Relaxed structures: CaLaSi2

The outermost plane of Si on both faces of a (001) film of CaLaSi2 was replaced by Ga, Ge or Sn. The film has 16 atoms in its cell. They relaxed, at the in-plane lattice that an earlier step gave it.

A (001) film of CaLaSi2, about 13 Å thick (on the ordered crystal's own axes), relaxed in PBEsol:
16
Lattice="6.8714 0 0 -1.4745 4.2531 0 0 0 25.2597" pbc="T T F"
Si 0.63 2.601 6.661
La 4.978 4.108 7.485
Ca 2.81 0.974 7.839
Si 0.436 2.533 9.014
Si 5.109 1.771 9.658
Ca 2.7 3.318 10.977
La 0.703 0.244 11.054
Si 5.019 1.74 12.109
Si 0.378 2.513 13.151
La 4.694 4.009 14.205
Ca 2.697 0.935 14.283
Si 0.288 2.482 15.602
Si 4.961 1.72 16.246
Ca 2.587 3.279 17.42
La 0.419 0.145 17.775
Si 4.767 1.653 18.599

A (001) film of CaLaSi2, about 13 Å thick (on the ordered crystal's own axes), relaxed in r2SCAN:
16
Lattice="6.8714 0 0 -1.4745 4.2531 0 0 0 25.2597" pbc="T T F"
Si 0.663 2.612 6.592
La 4.982 4.109 7.38
Ca 2.817 0.977 7.783
Si 0.438 2.534 8.951
Si 5.104 1.769 9.611
Ca 2.699 3.318 10.946
La 0.713 0.247 11.035
Si 5.003 1.734 12.067
Si 0.394 2.519 13.193
La 4.684 4.006 14.224
Ca 2.698 0.935 14.314
Si 0.293 2.484 15.649
Si 4.959 1.719 16.309
Ca 2.58 3.277 17.477
La 0.415 0.144 17.879
Si 4.734 1.641 18.667

A (001) film of CaLaSi2, about 13 Å thick (on the ordered crystal's own axes), with Ga for the outermost Si, relaxed in PBEsol:
16
Lattice="6.8714 0 0 -1.4745 4.2531 0 0 0 24.9385" pbc="T T F"
Ga 0.645 2.606 6.298
La 4.955 4.1 7.356
Ca 2.85 0.988 7.679
Si 0.465 2.543 8.827
Si 5.156 1.787 9.509
Ca 2.734 3.33 10.78
La 0.732 0.254 10.885
Si 5.031 1.744 11.964
Si 0.366 2.509 12.974
La 4.665 3.999 14.054
Ca 2.663 0.923 14.158
Si 0.241 2.466 15.43
Si 4.932 1.71 16.112
Ca 2.547 3.265 17.26
La 0.442 0.153 17.583
Ga 4.752 1.648 18.641

A (001) film of CaLaSi2, about 13 Å thick (on the ordered crystal's own axes), with Ga for the outermost Si, relaxed in r2SCAN:
16
Lattice="6.8714 0 0 -1.4745 4.2531 0 0 0 24.9385" pbc="T T F"
Ga 0.724 2.633 6.238
La 4.977 4.108 7.24
Ca 2.878 0.998 7.608
Si 0.481 2.549 8.763
Si 5.166 1.791 9.462
Ca 2.747 3.335 10.735
La 0.756 0.262 10.869
Si 5.022 1.741 11.925
Si 0.375 2.512 13.013
La 4.641 3.991 14.069
Ca 2.65 0.919 14.203
Si 0.231 2.462 15.476
Si 4.915 1.704 16.175
Ca 2.519 3.256 17.331
La 0.42 0.146 17.698
Ga 4.673 1.62 18.701

A (001) film of CaLaSi2, about 13 Å thick (on the ordered crystal's own axes), with Ge for the outermost Si, relaxed in PBEsol:
16
Lattice="6.8714 0 0 -1.4745 4.2531 0 0 0 24.9385" pbc="T T F"
Ge 0.646 2.606 6.43
La 4.968 4.104 7.33
Ca 2.809 0.974 7.685
Si 0.435 2.533 8.857
Si 5.108 1.771 9.497
Ca 2.7 3.318 10.817
La 0.703 0.244 10.893
Si 5.02 1.74 11.949
Si 0.377 2.513 12.99
La 4.694 4.009 14.046
Ca 2.697 0.935 14.121
Si 0.289 2.482 15.441
Si 4.962 1.72 16.082
Ca 2.587 3.279 17.254
La 0.429 0.149 17.608
Ge 4.751 1.647 18.509

A (001) film of CaLaSi2, about 13 Å thick (on the ordered crystal's own axes), with Ge for the outermost Si, relaxed in r2SCAN:
16
Lattice="6.8714 0 0 -1.4745 4.2531 0 0 0 24.9385" pbc="T T F"
Ge 0.682 2.619 6.365
La 4.977 4.107 7.224
Ca 2.816 0.976 7.624
Si 0.437 2.534 8.797
Si 5.103 1.769 9.448
Ca 2.699 3.318 10.786
La 0.712 0.247 10.875
Si 5.004 1.735 11.905
Si 0.393 2.518 13.033
La 4.685 4.006 14.064
Ca 2.698 0.935 14.153
Si 0.294 2.484 15.491
Si 4.96 1.719 16.141
Ca 2.581 3.277 17.315
La 0.42 0.146 17.715
Ge 4.715 1.635 18.574

A (001) film of CaLaSi2, about 13 Å thick (on the ordered crystal's own axes), with Sn for the outermost Si, relaxed in PBEsol:
16
Lattice="6.8714 0 0 -1.4745 4.2531 0 0 0 24.9385" pbc="T T F"
Sn 0.707 2.627 6.163
La 4.861 4.068 7.354
Ca 2.808 0.973 7.784
Si 0.412 2.525 8.82
Si 5.101 1.769 9.513
Ca 2.695 3.316 10.837
La 0.694 0.241 10.883
Si 5.026 1.742 11.965
Si 0.371 2.511 12.974
Ca 2.702 0.937 14.101
La 4.703 4.013 14.056
Si 0.296 2.485 15.425
Si 4.985 1.728 16.118
Ca 2.589 3.28 17.154
La 0.535 0.186 17.584
Sn 4.69 1.626 18.775

A (001) film of CaLaSi2, about 13 Å thick (on the ordered crystal's own axes), with Sn for the outermost Si, relaxed in r2SCAN:
16
Lattice="6.8714 0 0 -1.4745 4.2531 0 0 0 24.9385" pbc="T T F"
Sn 0.747 2.641 6.088
La 4.868 4.07 7.248
Ca 2.816 0.976 7.722
Si 0.418 2.527 8.761
Si 5.101 1.769 9.463
Ca 2.696 3.317 10.804
La 0.707 0.245 10.866
Si 5.015 1.739 11.925
Si 0.382 2.515 13.014
Ca 2.701 0.936 14.134
La 4.69 4.008 14.073
Si 0.295 2.485 15.475
Si 4.979 1.726 16.178
Ca 2.581 3.277 17.216
La 0.529 0.183 17.691
Sn 4.65 1.612 18.851
